Relaxed point defects in Nb4WO13 (P1)

Each is one defect in a periodic cell, named by the atoms that it adds and removes. Nearby atoms may have rearranged, and its site needn't be the most stable one. Unless it was free, the lattice is the bulk crystal's, which may come from another functional.

One interstitial He atom (HeNb16O52W4), relaxed in r2SCAN with the lattice free:
73
Lattice="6.1762 -0.0432 7.8918 -6.1974 0.0657 7.9094 9.1592 -8.972 19.7251" pbc="T T T"
O 1.059 -1.439 3.972
O -2.734 0.004 4.037
O 2.975 -2.104 5.957
O 1.06 -1.414 7.89
O 3.456 -0.052 7.919
O -2.738 -0.001 7.906
O -1.234 -1.686 8.007
O 4.953 -1.748 7.959
Nb 2.921 -2.113 8.127
O 2.912 -2.072 9.904
Nb 6.111 -3.366 11.653
O 4.078 -3.744 11.782
O -1.245 -1.678 11.813
O 4.935 -1.726 11.778
O 1.79 -3.994 11.943
O 1.052 -1.433 11.87
O -2.735 0.007 11.959
Nb -3.266 -2.065 12.088
Nb 2.921 -2.114 12.079
O -0.123 -3.322 13.83
O 6.04 -3.309 13.825
O 2.974 -2.085 13.857
Nb 6.087 -3.358 15.607
Nb -0.097 -3.318 15.612
O 5.561 -5.433 15.76
O 7.954 -4.036 15.849
O 4.062 -3.734 15.773
O 1.048 -1.41 15.786
O 1.771 -3.991 15.863
Nb 3.279 -5.484 15.981
Nb 2.91 -2.097 16.03
O 6.026 -7.16 17.687
O 9.504 -5.66 17.749
O 3.322 -5.611 17.758
O -0.087 -3.362 17.782
O 6.109 -3.418 17.773
O 2.896 -2.046 17.807
W 6.03 -7.199 19.422
Nb 6.104 -3.36 19.553
O 7.902 -6.901 19.715
O 4.07 -3.734 19.667
O 5.566 -5.425 19.785
O 1.781 -3.967 19.833
Nb 3.32 -5.489 19.931
Nb 9.49 -5.538 19.931
O 6 -7.227 21.64
O 8.713 -8.777 21.696
O 9.512 -5.659 21.709
O 3.389 -5.599 21.707
He 1.046 -5.287 21.716
W 12.163 -7.275 23.371
W 5.993 -7.2 23.375
O 1.689 -6.851 23.646
O 10.289 -7.554 23.692
O 4.11 -7.491 23.685
O 7.881 -6.904 23.653
O 5.557 -5.416 23.694
O 4.049 -3.73 23.668
Nb 8.709 -8.921 23.876
Nb 3.267 -5.481 23.883
O 6.017 -7.142 25.592
O 8.662 -8.817 25.656
W 6.01 -7.19 27.326
O 4.114 -7.478 27.593
O 10.309 -7.536 27.591
O 7.889 -6.888 27.633
O 5.55 -5.416 27.714
Nb 14.921 -8.972 27.812
Nb 8.736 -8.912 27.825
O 5.939 -7.294 29.547
O 8.7 -8.763 29.602
Nb 8.702 -8.907 31.773
O 8.665 -8.794 33.553
